Relaxed structures from a DFT study of these cases:
- Ta in place of one Sc atom 0.2 Å below the Al/Sc-terminated Al3Sc(111) surface
- Ta in place of one Sc atom 2.6 Å below the Al/Sc-terminated Al3Sc(111) surface
- Ta in place of one Sc atom 4.9 Å below the Al/Sc-terminated Al3Sc(111) surface

They can include metastable forms, forms that only their symmetry keeps from distorting, and reference structures, such as a clean host or a free molecule. Many lattices were held, and may come from another functional. Learned potentials proposed many of the starting structures, and made any amorphous part.

A slab (54 Al, 17 Sc and 1 Ta atoms), relaxed in rev-vdW-DF2 with the first 24 atoms held:
72
Lattice="10.0212 0 0 -5.0106 8.6786 0 0 0 25.3" pbc="T T F"
Sc 3.34 0 5.5
Al 8.351 0 5.5
Al 0.835 1.446 5.5
Al 5.846 1.446 5.5
Sc -1.67 2.893 5.5
Al 3.34 2.893 5.5
Al 0.835 4.339 5.5
Al 5.846 4.339 5.5
Al -1.67 5.786 5.5
Sc 3.34 5.786 5.5
Al -4.176 7.232 5.5
Al 0.835 7.232 5.5
Al 1.67 0 7.862
Sc 6.681 0 7.862
Al -0.835 1.446 7.862
Al 4.176 1.446 7.862
Sc 1.67 2.893 7.862
Al 6.681 2.893 7.862
Al -0.835 4.339 7.862
Al 4.175 4.339 7.862
Sc -3.34 5.786 7.862
Al 1.67 5.786 7.862
Al -0.835 7.232 7.862
Al 4.175 7.232 7.862
Sc 0 0.003 10.231
Al 7.519 1.45 10.236
Al 2.502 1.451 10.241
Al 0.007 2.893 10.246
Sc 5.01 2.892 10.227
Al -2.506 4.345 10.24
Al 2.507 4.343 10.235
Sc 0.002 5.787 10.231
Al 5.016 5.787 10.24
Al -2.505 7.232 10.239
Al 2.502 7.238 10.246
Al 0.006 8.678 10.241
Sc 3.345 0.007 12.625
Al 0.823 1.441 12.611
Al 5.853 1.44 12.594
Al 3.332 2.896 12.594
Sc 8.348 2.894 12.625
Al 0.829 4.339 12.604
Al 5.846 4.339 12.595
Al -1.667 5.789 12.603
Sc 3.344 5.783 12.625
Al -4.173 7.236 12.603
Al 0.837 7.219 12.611
Al 3.344 8.673 12.604
Al 1.693 0.001 15.01
Sc 6.686 0.002 14.952
Al 4.167 1.431 14.979
Al -0.838 1.47 15.011
Sc 1.669 2.898 14.952
Al 6.709 2.892 14.977
Al -0.841 4.321 15.018
Al 4.16 4.363 14.978
Sc -3.34 5.787 14.953
Al 1.693 5.795 15.011
Al 4.163 7.218 15.018
Al -0.845 7.252 15.011
Ta 5.015 2.901 17.067
Sc 0.005 0.008 17.292
Sc 0.005 5.793 17.293
Al 5.002 0.064 17.518
Al 2.566 1.472 17.517
Al 7.479 1.499 17.53
Al -0.02 2.898 17.499
Al 2.569 4.333 17.53
Al 7.475 4.297 17.51
Al 4.995 5.729 17.51
Al 2.52 7.217 17.5
Al -2.487 7.264 17.506

A slab (54 Al, 17 Sc and 1 Ta atoms), relaxed in rev-vdW-DF2 with the first 24 atoms held:
72
Lattice="10.0212 0 0 -5.0106 8.6786 0 0 0 25.3" pbc="T T F"
Sc 3.34 0 5.5
Al 8.351 0 5.5
Al 0.835 1.446 5.5
Al 5.846 1.446 5.5
Sc -1.67 2.893 5.5
Al 3.34 2.893 5.5
Al 0.835 4.339 5.5
Al 5.846 4.339 5.5
Al -1.67 5.786 5.5
Sc 3.34 5.786 5.5
Al -4.176 7.232 5.5
Al 0.835 7.232 5.5
Al 1.67 0 7.862
Sc 6.681 0 7.862
Al -0.835 1.446 7.862
Al 4.176 1.446 7.862
Sc 1.67 2.893 7.862
Al 6.681 2.893 7.862
Al -0.835 4.339 7.862
Al 4.175 4.339 7.862
Sc -3.34 5.786 7.862
Al 1.67 5.786 7.862
Al -0.835 7.232 7.862
Al 4.175 7.232 7.862
Al 5.018 0.003 10.237
Al 7.517 1.447 10.234
Al 2.504 1.454 10.237
Al 0.007 2.892 10.237
Sc 5.014 2.899 10.244
Al 2.505 4.341 10.233
Al -2.512 4.352 10.236
Sc -0.003 5.788 10.247
Al 5.024 5.786 10.236
Al -2.507 7.23 10.232
Al 2.501 7.238 10.237
Sc -5.008 8.677 10.247
Sc 3.342 0.003 12.601
Al 8.357 0.001 12.611
Al 0.827 1.441 12.618
Al 5.844 1.451 12.613
Sc -1.67 2.893 12.608
Al 3.344 2.894 12.613
Al 0.832 4.345 12.611
Al 5.848 4.344 12.602
Al -1.681 5.787 12.602
Sc 3.339 5.786 12.608
Al -4.17 7.224 12.602
Al 0.833 7.223 12.618
Ta 6.679 5.786 14.815
Sc 6.689 0 14.937
Sc 1.663 2.902 14.937
Al 4.159 1.421 15.015
Al -0.85 1.478 15.011
Al 6.71 2.933 15.007
Al -0.886 4.345 15.009
Al 4.193 4.386 15.008
Al 1.704 5.79 15.011
Al -0.881 7.241 15.002
Al 4.203 7.192 15.009
Al -3.312 8.645 15.003
Sc 0.001 0.014 17.28
Sc 5.013 2.9 17.292
Sc 0.01 5.795 17.279
Al -2.529 4.394 17.445
Al 5.069 5.794 17.444
Al 4.983 0.006 17.452
Al 2.52 1.428 17.453
Al 7.534 1.478 17.498
Al -0.032 2.906 17.455
Al 2.521 4.373 17.498
Al -2.525 7.199 17.464
Al 2.531 7.213 17.456

A slab (54 Al, 17 Sc and 1 Ta atoms), relaxed in rev-vdW-DF2 with the first 24 atoms held:
72
Lattice="10.0212 0 0 -5.0106 8.6786 0 0 0 25.3" pbc="T T F"
Sc 3.34 0 5.5
Al 8.351 0 5.5
Al 0.835 1.446 5.5
Al 5.846 1.446 5.5
Sc -1.67 2.893 5.5
Al 3.34 2.893 5.5
Al 0.835 4.339 5.5
Al 5.846 4.339 5.5
Al -1.67 5.786 5.5
Sc 3.34 5.786 5.5
Al -4.176 7.232 5.5
Al 0.835 7.232 5.5
Al 1.67 0 7.862
Sc 6.681 0 7.862
Al -0.835 1.446 7.862
Al 4.176 1.446 7.862
Sc 1.67 2.893 7.862
Al 6.681 2.893 7.862
Al -0.835 4.339 7.862
Al 4.175 4.339 7.862
Sc -3.34 5.786 7.862
Al 1.67 5.786 7.862
Al -0.835 7.232 7.862
Al 4.175 7.232 7.862
Sc 10.015 0.002 10.23
Al 7.512 1.444 10.234
Al 0.018 2.894 10.24
Sc 5.016 2.903 10.226
Al 2.505 4.335 10.234
Al -2.514 4.357 10.241
Sc 0.004 5.782 10.23
Al 5.029 5.787 10.241
Al -2.497 7.247 10.248
Al 2.497 7.248 10.241
Al 5.005 0.003 10.25
Al 2.511 1.443 10.251
Ta 3.343 0.003 12.595
Al 8.349 0 12.593
Al 0.853 1.429 12.598
Al 5.825 1.438 12.591
Sc -1.669 2.896 12.593
Al 3.343 2.871 12.591
Al 0.836 4.338 12.593
Al 5.841 4.331 12.598
Al -1.667 5.813 12.591
Sc 3.343 5.788 12.594
Al -4.154 7.248 12.591
Al 0.812 7.239 12.599
Sc 6.688 0.004 14.925
Sc 1.67 2.901 14.924
Sc 6.68 5.784 14.929
Al 1.709 0.005 14.961
Al 4.161 1.422 14.962
Al -0.844 1.468 14.973
Al 6.707 2.895 14.974
Al -0.841 4.322 14.982
Al 4.165 4.363 14.973
Al 1.694 5.788 14.974
Al 4.163 7.218 14.982
Al -0.85 7.268 14.961
Sc 0.012 0.009 17.238
Sc 5.011 2.893 17.237
Sc 0.002 5.8 17.238
Al 4.987 0.004 17.442
Al 2.521 1.428 17.442
Al 7.534 1.469 17.493
Al -0.015 2.903 17.455
Al -2.489 4.326 17.454
Al 2.517 4.366 17.493
Al 4.99 5.793 17.453
Al 2.522 7.224 17.457
Al -2.484 7.268 17.482
